Relaxed structures from a DFT study of Ga on Ge's site next to a vacancy of Ge in Ge (Fd-3m)

They can include metastable forms and reference structures, such as a clean host or a free molecule. Learned potentials proposed many of the starting structures, and made any amorphous part.

A periodic cell (GaGe214, charge -3), relaxed in HSE06:
215
Lattice="-16.9712 0.0001 0 -0.0001 16.9732 0 0 0 -16.9735" pbc="T T T"
Ge -16.262 0.705 -16.26
Ge -10.603 0.703 -16.266
Ge -4.939 0.717 -16.259
Ge -13.426 3.53 -16.258
Ge -7.769 3.547 -16.259
Ge -10.621 6.379 -16.252
Ge -7.78 9.196 -16.26
Ge -10.62 12.02 -16.268
Ge -4.956 12.032 -16.258
Ge -13.439 14.838 -16.268
Ge -2.108 14.838 -16.252
Ge -7.782 14.856 -16.266
Ge -2.1 3.569 -16.245
Ge -16.18 6.42 -16.211
Ge -4.917 6.386 -16.245
Ge -13.492 9.273 -16.2
Ge -2.066 9.278 -16.211
Ge -16.185 11.966 -16.2
Ge -12.015 2.113 -14.85
Ge -9.198 4.955 -14.851
Ge -12.072 7.775 -14.857
Ge -6.373 13.444 -14.85
Ge -0.712 13.387 -14.857
Ge -3.531 16.261 -14.851
Ge -6.355 2.131 -14.844
Ge -0.696 2.13 -14.841
Ge -14.795 4.961 -14.829
Ge -3.485 5.001 -14.808
Ge -6.355 7.79 -14.841
Ga -0.688 7.798 -14.833
Ge -9.209 10.602 -14.847
Ge -3.526 10.663 -14.829
Ge -12.078 13.38 -14.838
Ge -14.857 16.25 -14.847
Ge -9.205 16.254 -14.847
Ge -15.161 10.297 -14.639
Ge -13.559 11.9 -13.521
Ge -10.638 14.82 -13.451
Ge -13.443 0.702 -13.439
Ge -7.781 0.705 -13.437
Ge -2.116 0.705 -13.435
Ge -10.612 3.54 -13.432
Ge -16.261 3.563 -13.434
Ge -4.931 3.555 -13.432
Ge -13.492 6.431 -13.358
Ge -7.78 6.371 -13.435
Ge -2.066 6.42 -13.353
Ge -10.643 9.187 -13.444
Ge -4.923 9.197 -13.434
Ge -7.784 12.016 -13.439
Ge -2.055 11.966 -13.358
Ge -16.271 14.816 -13.444
Ge -4.947 14.846 -13.432
Ge -15.161 7.992 -12.334
Ge -0.495 10.297 -12.334
Ge -14.853 2.13 -12.026
Ge -9.199 2.117 -12.025
Ge -3.531 2.122 -12.018
Ge -12.037 4.967 -12.041
Ge -6.364 4.956 -12.018
Ge -0.684 4.96 -11.968
Ge -9.209 7.784 -12.03
Ge -3.526 7.802 -11.968
Ge -12.092 10.589 -12.042
Ge -6.356 10.605 -12.026
Ge -14.869 13.367 -12.042
Ge -9.213 13.422 -12.028
Ge -3.52 13.422 -12.041
Ge -12.036 16.246 -12.028
Ge -0.702 16.25 -12.03
Ge -6.369 16.26 -12.025
Ge -16.185 6.431 -10.665
Ge -13.559 9.11 -10.731
Ge -2.055 9.273 -10.665
Ge -16.348 11.9 -10.731
Ge -16.265 0.702 -10.615
Ge -10.618 0.696 -10.616
Ge -4.952 0.703 -10.61
Ge -13.437 3.548 -10.61
Ge -7.783 3.535 -10.61
Ge -2.114 3.53 -10.599
Ge -10.62 6.363 -10.611
Ge -4.956 6.373 -10.599
Ge -7.784 9.192 -10.615
Ge -10.645 11.996 -10.636
Ge -4.938 12.021 -10.61
Ge -13.463 14.813 -10.636
Ge -7.79 14.84 -10.616
Ge -2.123 14.838 -10.611
Ge -12.078 7.793 -9.251
Ge -14.869 10.589 -9.264
Ge -0.694 13.38 -9.251
Ge -12.03 2.118 -9.203
Ge -6.364 2.122 -9.193
Ge -0.706 2.113 -9.187
Ge -14.868 4.967 -9.209
Ge -9.198 4.955 -9.196
Ge -3.533 4.953 -9.191
Ge -6.373 7.781 -9.187
Ge -0.712 7.774 -9.244
Ge -9.213 10.603 -9.209
Ge -3.52 10.591 -9.209
Ge -12.036 13.423 -9.208
Ge -6.368 13.428 -9.203
Ge -14.855 16.246 -9.209
Ge -9.2 16.259 -9.199
Ge -3.532 16.261 -9.196
Ge -13.443 0.696 -7.791
Ge -7.782 0.704 -7.783
Ge -2.121 0.703 -7.775
Ge -16.259 3.539 -7.785
Ge -10.612 3.533 -7.785
Ge -4.947 3.539 -7.777
Ge -13.438 6.363 -7.793
Ge -7.782 6.365 -7.775
Ge -2.108 6.379 -7.793
Ge -16.271 9.187 -7.815
Ge -10.638 9.18 -7.811
Ge -4.947 9.199 -7.785
Ge -13.463 11.996 -7.818
Ge -7.79 12.015 -7.791
Ge -2.123 12.02 -7.793
Ge -16.278 14.82 -7.811
Ge -10.619 14.84 -7.791
Ge -4.954 14.846 -7.785
Ge -14.852 2.118 -6.371
Ge -9.194 2.122 -6.366
Ge -3.531 2.127 -6.358
Ge -12.024 4.955 -6.37
Ge -6.359 4.956 -6.358
Ge -0.706 4.955 -6.37
Ge -14.857 7.784 -6.381
Ge -9.205 7.784 -6.377
Ge -3.531 7.78 -6.37
Ge -12.036 10.603 -6.385
Ge -6.368 10.606 -6.371
Ge -0.702 10.601 -6.381
Ge -14.855 13.422 -6.385
Ge -9.2 13.432 -6.372
Ge -3.532 13.435 -6.37
Ge -12.027 16.259 -6.372
Ge -6.364 16.265 -6.366
Ge -0.703 16.254 -6.377
Ge -16.264 0.705 -4.953
Ge -10.611 0.704 -4.954
Ge -13.437 3.535 -4.955
Ge -16.262 6.371 -4.952
Ge -10.603 6.365 -4.954
Ge -13.443 9.192 -4.956
Ge -7.781 9.194 -4.953
Ge -2.116 9.196 -4.952
Ge -16.266 12.016 -4.956
Ge -10.618 12.015 -4.962
Ge -4.952 12.021 -4.955
Ge -13.443 14.841 -4.962
Ge -7.782 14.848 -4.954
Ge -2.122 14.856 -4.954
Ge -4.948 0.709 -4.948
Ge -7.776 3.538 -4.948
Ge -2.115 3.547 -4.941
Ge -4.939 6.372 -4.941
Ge -12.021 2.122 -3.536
Ge -6.358 2.127 -3.53
Ge -0.699 2.131 -3.526
Ge -14.845 4.956 -3.536
Ge -9.186 4.956 -3.531
Ge -3.519 4.967 -3.514
Ge -12.015 7.781 -3.545
Ge -6.355 7.787 -3.526
Ge -0.696 7.79 -3.527
Ge -14.853 10.605 -3.528
Ge -9.199 10.606 -3.54
Ge -3.531 10.613 -3.536
Ge -12.03 13.428 -3.54
Ge -6.364 13.438 -3.536
Ge -0.706 13.444 -3.545
Ge -14.852 16.26 -3.54
Ge -9.194 16.265 -3.536
Ge -3.531 16.273 -3.531
Ge -13.437 0.703 -2.123
Ge -7.776 0.709 -2.12
Ge -2.115 0.717 -2.11
Ge -10.605 3.539 -2.118
Ge -4.941 3.545 -2.112
Ge -16.259 3.555 -2.102
Ge -13.426 6.373 -2.128
Ge -7.769 6.372 -2.11
Ge -2.1 6.386 -2.088
Ge -16.261 9.197 -2.094
Ge -10.612 9.199 -2.118
Ge -4.931 9.199 -2.102
Ge -13.437 12.022 -2.11
Ge -7.783 12.021 -2.123
Ge -2.114 12.032 -2.128
Ge -16.259 14.846 -2.118
Ge -10.612 14.846 -2.125
Ge -4.947 14.854 -2.118
Ge -14.845 2.122 -0.702
Ge -9.186 2.127 -0.702
Ge -3.519 2.144 -0.69
Ge -12.018 4.954 -0.704
Ge -6.342 4.967 -0.69
Ge -0.663 5.001 -0.657
Ge -14.795 7.802 -0.697
Ge -9.198 7.78 -0.702
Ge -3.485 7.823 -0.656
Ge -12.037 10.591 -0.691
Ge -6.364 10.613 -0.702
Ge -0.684 10.663 -0.697
Ge -14.868 13.422 -0.691
Ge -9.198 13.435 -0.703
Ge -3.533 13.44 -0.704
Ge -12.024 16.261 -0.703
Ge -6.359 16.273 -0.702
Ge -0.706 16.261 -0.702

A periodic cell (GaGe214, charge -2, net moment 1 μB), relaxed in HSE06:
215
Lattice="-16.9712 0.0001 0 -0.0001 16.9732 0 0 0 -16.9735" pbc="T T T"
Ge -16.271 0.722 -16.258
Ge -10.612 0.721 -16.262
Ge -4.939 0.724 -16.261
Ge -7.762 3.548 -16.261
Ge -13.481 3.581 -16.25
Ge -10.614 6.37 -16.261
Ge -13.44 9.181 -16.313
Ge -7.764 9.187 -16.258
Ge -16.277 12.019 -16.313
Ge -10.606 12.02 -16.269
Ge -7.765 14.847 -16.262
Ge -2.117 14.845 -16.261
Ge -13.439 14.853 -16.269
Ge -2.115 3.597 -16.247
Ge -4.889 6.371 -16.247
Ge -4.905 11.977 -16.25
Ge -16.498 6.669 -16.059
Ge -1.817 8.96 -16.059
Ge -12.043 2.145 -14.856
Ge -14.951 5.043 -14.898
Ge -9.188 4.957 -14.85
Ge -12.044 7.781 -14.854
Ge -3.443 10.507 -14.898
Ge -14.896 10.562 -14.926
Ge -9.19 10.603 -14.854
Ge -12.036 13.423 -14.855
Ge -6.341 13.416 -14.856
Ge -0.706 13.415 -14.854
Ge -14.855 16.269 -14.854
Ge -9.189 16.27 -14.852
Ge -3.53 16.271 -14.85
Ge -6.333 2.153 -14.838
Ge -0.706 2.155 -14.848
Ge -3.415 5.071 -14.767
Ge -6.331 7.781 -14.848
Ge -1.82 6.666 -13.633
Ge -13.446 6.33 -13.453
Ge -13.478 11.981 -13.473
Ge -2.156 12.012 -13.453
Ge -13.443 0.716 -13.439
Ge -7.766 0.72 -13.441
Ge -2.117 0.722 -13.441
Ge -10.602 3.532 -13.44
Ge -16.278 3.586 -13.427
Ge -4.895 3.591 -13.447
Ge -7.763 6.37 -13.441
Ga -16.238 9.22 -13.39
Ge -10.614 9.187 -13.445
Ge -4.9 9.18 -13.427
Ge -7.77 12.015 -13.439
Ge -16.271 14.845 -13.445
Ge -10.613 14.845 -13.443
Ge -4.954 14.857 -13.44
Ge -0.785 5.008 -12.072
Ge -3.478 7.702 -12.072
Ge -14.863 2.14 -12.037
Ge -9.191 2.117 -12.024
Ge -3.534 2.133 -12.021
Ge -12.02 4.941 -12.032
Ge -6.353 4.952 -12.021
Ge -14.888 7.701 -12.046
Ge -9.19 7.777 -12.03
Ge -12.048 10.592 -12.039
Ge -6.346 10.595 -12.037
Ge -0.786 10.57 -12.046
Ge -14.867 13.41 -12.039
Ge -9.197 13.428 -12.03
Ge -3.545 13.439 -12.032
Ge -12.03 16.262 -12.03
Ge -6.369 16.267 -12.024
Ge -0.709 16.268 -12.03
Ge -16.267 0.715 -10.616
Ge -10.612 0.702 -10.612
Ge -4.949 0.71 -10.613
Ge -13.44 3.535 -10.611
Ge -7.776 3.537 -10.613
Ge -2.114 3.55 -10.618
Ge -16.286 6.314 -10.607
Ge -10.61 6.363 -10.617
Ge -4.936 6.373 -10.618
Ge -13.472 9.162 -10.64
Ge -7.77 9.191 -10.616
Ge -2.173 9.172 -10.607
Ge -16.296 11.986 -10.64
Ge -10.623 12.01 -10.623
Ge -4.951 12.018 -10.611
Ge -13.449 14.835 -10.623
Ge -7.784 14.847 -10.612
Ge -2.124 14.848 -10.617
Ge -12.024 2.121 -9.197
Ge -6.362 2.124 -9.193
Ge -0.712 2.127 -9.197
Ge -14.856 4.939 -9.183
Ge -3.538 4.948 -9.197
Ge -9.193 4.952 -9.196
Ge -12.032 7.776 -9.205
Ge -6.359 7.775 -9.197
Ge -0.709 7.778 -9.211
Ge -14.864 10.594 -9.215
Ge -9.196 10.603 -9.207
Ge -3.547 10.602 -9.183
Ge -12.026 13.432 -9.203
Ge -6.365 13.434 -9.197
Ge -0.711 13.426 -9.205
Ge -14.855 16.263 -9.207
Ge -9.194 16.264 -9.195
Ge -3.535 16.266 -9.196
Ge -13.44 0.703 -7.784
Ge -7.778 0.708 -7.779
Ge -2.121 0.708 -7.778
Ge -16.266 3.528 -7.771
Ge -10.608 3.537 -7.78
Ge -4.947 3.539 -7.773
Ge -13.438 6.361 -7.779
Ge -7.777 6.366 -7.779
Ge -2.12 6.366 -7.785
Ge -16.271 9.187 -7.785
Ge -10.608 9.189 -7.787
Ge -4.958 9.192 -7.771
Ge -13.445 12.014 -7.796
Ge -7.783 12.018 -7.784
Ge -2.125 12.02 -7.779
Ge -10.611 14.848 -7.783
Ge -16.269 14.851 -7.787
Ge -4.95 14.85 -7.78
Ge -14.851 2.117 -6.36
Ge -9.191 2.125 -6.362
Ge -3.532 2.123 -6.358
Ge -12.02 4.953 -6.36
Ge -6.363 4.954 -6.358
Ge -0.707 4.954 -6.362
Ge -14.852 7.779 -6.365
Ge -9.19 7.779 -6.359
Ge -3.532 7.779 -6.362
Ge -12.023 10.606 -6.375
Ge -6.369 10.608 -6.36
Ge -0.708 10.606 -6.365
Ge -14.852 13.436 -6.375
Ge -9.193 13.436 -6.367
Ge -3.534 13.439 -6.36
Ge -12.023 16.266 -6.367
Ge -6.361 16.267 -6.362
Ge -0.708 16.269 -6.359
Ge -13.433 9.195 -4.954
Ge -16.263 12.025 -4.954
Ge -10.607 12.02 -4.954
Ge -13.438 14.852 -4.954
Ge -16.268 0.719 -4.937
Ge -10.608 0.709 -4.949
Ge -4.947 0.708 -4.942
Ge -13.438 3.538 -4.946
Ge -7.777 3.539 -4.942
Ge -2.12 3.542 -4.941
Ge -16.268 6.371 -4.942
Ge -10.606 6.367 -4.941
Ge -4.944 6.367 -4.941
Ge -7.767 9.19 -4.937
Ge -2.116 9.19 -4.942
Ge -4.949 12.02 -4.946
Ge -7.777 14.851 -4.949
Ge -2.12 14.853 -4.941
Ge -12.019 2.127 -3.53
Ge -6.358 2.128 -3.526
Ge -0.701 2.148 -3.51
Ge -14.851 4.955 -3.528
Ge -9.186 4.957 -3.522
Ge -3.524 4.962 -3.521
Ge -12.027 7.78 -3.529
Ge -6.337 7.786 -3.509
Ge -0.702 7.784 -3.514
Ge -14.85 10.608 -3.542
Ge -9.186 10.608 -3.536
Ge -3.531 10.607 -3.528
Ge -12.02 13.438 -3.538
Ge -6.359 13.439 -3.53
Ge -0.707 13.432 -3.529
Ge -14.85 16.273 -3.536
Ge -9.19 16.269 -3.533
Ge -3.529 16.273 -3.522
Ge -13.439 0.716 -2.116
Ge -7.775 0.711 -2.115
Ge -2.119 0.724 -2.106
Ge -10.608 3.544 -2.11
Ge -4.941 3.545 -2.112
Ge -16.274 3.584 -2.079
Ge -13.453 6.377 -2.109
Ge -7.761 6.368 -2.106
Ge -2.117 6.369 -2.09
Ge -16.25 9.208 -2.108
Ge -10.598 9.193 -2.126
Ge -4.902 9.184 -2.078
Ge -13.435 12.023 -2.126
Ge -7.77 12.019 -2.115
Ge -2.11 12.006 -2.109
Ge -16.265 14.861 -2.126
Ge -10.605 14.853 -2.12
Ge -4.942 14.851 -2.11
Ge -14.855 2.138 -0.701
Ge -9.185 2.131 -0.698
Ge -3.517 2.153 -0.684
Ge -12.036 4.958 -0.701
Ge -6.332 4.969 -0.684
Ge -14.905 7.739 -0.673
Ge -9.188 7.781 -0.7
Ge -12.013 10.606 -0.718
Ge -6.348 10.604 -0.701
Ge -0.748 10.553 -0.673
Ge -14.853 13.445 -0.718
Ge -9.187 13.438 -0.704
Ge -3.529 13.422 -0.701
Ge -12.02 16.272 -0.704
Ge -6.355 16.274 -0.698
Ge -0.706 16.271 -0.7
Ge -0.661 5.048 -0.622
Ge -3.438 7.825 -0.622

A periodic cell (GaGe214, charge -1), relaxed in HSE06:
215
Lattice="-16.9712 0.0001 0 -0.0001 16.9732 0 0 0 -16.9735" pbc="T T T"
Ge -16.264 0.71 -16.275
Ge -10.606 0.71 -16.263
Ge -4.948 0.714 -16.27
Ge -13.436 3.545 -16.265
Ge -7.779 3.544 -16.259
Ge -10.611 6.376 -16.258
Ge -16.263 12.027 -16.258
Ge -10.605 12.02 -16.271
Ge -7.774 14.849 -16.265
Ge -2.116 14.85 -16.263
Ge -13.434 14.851 -16.268
Ge -2.119 3.562 -16.24
Ge -16.274 6.384 -16.241
Ge -4.938 6.376 -16.245
Ge -13.463 9.207 -16.239
Ge -7.738 9.191 -16.224
Ge -2.117 9.196 -16.235
Ge -4.935 12.006 -16.241
Ge -12.016 2.132 -14.851
Ge -6.362 2.126 -14.851
Ge -0.706 2.12 -14.854
Ge -9.193 10.604 -14.852
Ge -12.019 13.433 -14.853
Ge -14.845 16.276 -14.856
Ge -9.189 16.265 -14.85
Ge -3.533 16.275 -14.861
Ge -14.852 4.956 -14.849
Ge -9.187 4.966 -14.844
Ge -3.529 4.986 -14.807
Ge -12.035 7.786 -14.844
Ge -6.285 7.794 -14.773
Ge -0.698 7.801 -14.8
Ge -14.897 10.604 -14.805
Ge -3.503 10.621 -14.797
Ge -6.357 13.434 -14.85
Ge -0.705 13.436 -14.842
Ge -13.427 0.71 -13.438
Ge -7.779 0.713 -13.434
Ge -2.12 0.708 -13.437
Ge -16.259 3.527 -13.443
Ge -4.945 3.54 -13.43
Ge -10.609 3.553 -13.431
Ge -13.461 6.384 -13.427
Ge -7.759 6.376 -13.423
Ge -2.126 6.422 -13.356
Ge -10.611 9.195 -13.432
Ge -13.444 12.027 -13.438
Ge -7.773 12.01 -13.445
Ge -2.04 11.991 -13.38
Ge -10.601 14.845 -13.436
Ge -16.257 14.859 -13.445
Ge -4.944 14.865 -13.449
Ge -4.803 9.172 -13.297
Ge -16.377 9.285 -13.325
Ge -3.514 13.446 -12.07
Ge -14.847 2.12 -12.024
Ge -9.19 2.135 -12.022
Ge -3.532 2.122 -12.018
Ge -0.696 4.941 -12.034
Ge -12.036 4.967 -12.023
Ge -6.344 4.961 -12.015
Ge -14.902 7.801 -12.032
Ge -9.187 7.787 -12.016
Ge -12.035 10.605 -12.021
Ge -6.348 10.597 -12.037
Ge -14.86 13.436 -12.025
Ge -9.185 13.425 -12.022
Ge -12.015 16.265 -12.024
Ge -6.363 16.266 -12.026
Ge -0.707 16.262 -12.023
Ge -3.263 7.892 -11.697
Ge -0.994 10.427 -11.737
Ge -16.322 11.99 -10.69
Ge -4.923 12.025 -10.678
Ge -16.265 0.708 -10.61
Ge -10.611 0.718 -10.609
Ge -4.95 0.705 -10.608
Ge -7.77 3.546 -10.601
Ge -2.125 3.546 -10.605
Ge -13.462 3.562 -10.611
Ge -16.345 6.422 -10.603
Ge -10.612 6.373 -10.608
Ge -4.903 6.379 -10.609
Ge -13.467 9.196 -10.613
Ge -7.76 9.191 -10.602
Ge -10.61 12.014 -10.611
Ge -13.439 14.85 -10.614
Ge -7.774 14.847 -10.611
Ge -2.121 14.843 -10.609
Ge -1.034 7.892 -9.467
Ge -12.036 2.139 -9.198
Ge -6.374 2.109 -9.191
Ge -0.712 2.122 -9.198
Ge -9.203 4.949 -9.194
Ge -3.562 4.925 -9.168
Ge -14.895 4.986 -9.201
Ge -6.366 7.739 -9.195
Ge -12.036 7.79 -9.203
Ge -14.905 10.62 -9.227
Ge -9.188 10.603 -9.198
Ge -12.034 13.425 -9.2
Ge -6.339 13.422 -9.215
Ge -0.66 13.446 -9.216
Ge -14.84 16.275 -9.197
Ge -9.202 16.259 -9.197
Ge -3.532 16.263 -9.198
Ga -3.596 10.7 -9.134
Ge -16.405 9.171 -7.927
Ge -13.432 0.714 -7.782
Ge -7.788 0.695 -7.778
Ge -2.122 0.705 -7.779
Ge -16.272 3.54 -7.785
Ge -10.618 3.54 -7.78
Ge -4.965 3.508 -7.765
Ge -13.457 6.377 -7.792
Ge -7.79 6.353 -7.776
Ge -2.12 6.379 -7.827
Ge -4.914 9.128 -7.816
Ge -10.611 9.192 -7.784
Ge -13.461 12.006 -7.794
Ge -7.757 12.011 -7.793
Ge -2.052 12.025 -7.806
Ge -10.612 14.836 -7.785
Ge -4.943 14.842 -7.787
Ge -16.252 14.865 -7.785
Ge -14.851 2.126 -6.368
Ge -9.198 2.121 -6.366
Ge -3.539 2.109 -6.355
Ge -6.369 4.943 -6.36
Ge -12.035 4.961 -6.369
Ge -0.715 4.961 -6.385
Ge -3.534 7.739 -6.363
Ge -14.928 7.794 -6.444
Ge -9.195 7.779 -6.366
Ge -12.035 10.605 -6.376
Ge -6.33 10.581 -6.399
Ge -0.693 10.597 -6.381
Ge -14.852 13.434 -6.372
Ge -9.183 13.424 -6.375
Ge -3.515 13.422 -6.39
Ge -12.02 16.262 -6.371
Ge -6.363 16.255 -6.367
Ge -0.704 16.266 -6.367
Ge -16.267 0.713 -4.951
Ge -10.61 0.705 -4.952
Ge -13.443 3.544 -4.951
Ge -2.129 3.546 -4.959
Ge -16.278 6.376 -4.97
Ge -13.478 9.191 -4.992
Ge -7.768 9.193 -4.961
Ge -2.128 9.191 -4.97
Ge -16.256 12.01 -4.956
Ge -10.608 12.015 -4.959
Ge -4.937 12.011 -4.972
Ge -13.437 14.849 -4.955
Ge -7.778 14.842 -4.952
Ge -2.119 14.847 -4.955
Ge -4.952 0.695 -4.941
Ge -7.784 3.534 -4.945
Ge -10.615 6.37 -4.95
Ge -4.953 6.352 -4.939
Ge -12.043 7.785 -3.551
Ge -12.024 2.124 -3.538
Ge -6.364 2.121 -3.531
Ge -0.708 2.135 -3.539
Ge -3.536 4.949 -3.526
Ge -14.857 4.966 -3.542
Ge -9.197 4.954 -3.532
Ge -6.363 7.779 -3.534
Ge -0.714 7.787 -3.542
Ge -14.849 10.604 -3.536
Ge -9.189 10.604 -3.54
Ge -3.532 10.602 -3.541
Ge -12.018 13.435 -3.542
Ge -6.354 13.424 -3.546
Ge -0.708 13.425 -3.544
Ge -14.851 16.265 -3.54
Ge -9.191 16.264 -3.539
Ge -3.533 16.259 -3.528
Ge -13.439 0.71 -2.123
Ge -7.778 0.705 -2.119
Ge -2.121 0.718 -2.118
Ge -10.61 3.539 -2.119
Ge -4.95 3.54 -2.111
Ge -16.271 3.553 -2.12
Ge -13.444 6.376 -2.118
Ge -7.779 6.37 -2.113
Ge -2.122 6.373 -2.117
Ge -16.269 9.195 -2.118
Ge -10.611 9.195 -2.118
Ge -4.945 9.192 -2.118
Ge -13.431 12.02 -2.124
Ge -7.771 12.015 -2.121
Ge -2.119 12.014 -2.119
Ge -16.265 14.845 -2.128
Ge -4.945 14.836 -2.117
Ge -10.606 14.851 -2.123
Ge -14.851 2.132 -0.712
Ge -9.191 2.124 -0.705
Ge -3.531 2.139 -0.693
Ge -12.021 4.959 -0.707
Ge -6.361 4.961 -0.694
Ge -0.708 4.967 -0.693
Ge -14.857 7.786 -0.694
Ge -9.179 7.785 -0.685
Ge -3.527 7.79 -0.693
Ge -12.032 10.605 -0.697
Ge -6.353 10.605 -0.694
Ge -0.709 10.605 -0.694
Ge -14.849 13.433 -0.71
Ge -9.187 13.435 -0.711
Ge -3.53 13.425 -0.695
Ge -12.021 16.268 -0.708
Ge -6.359 16.262 -0.709
Ge -0.706 16.265 -0.713
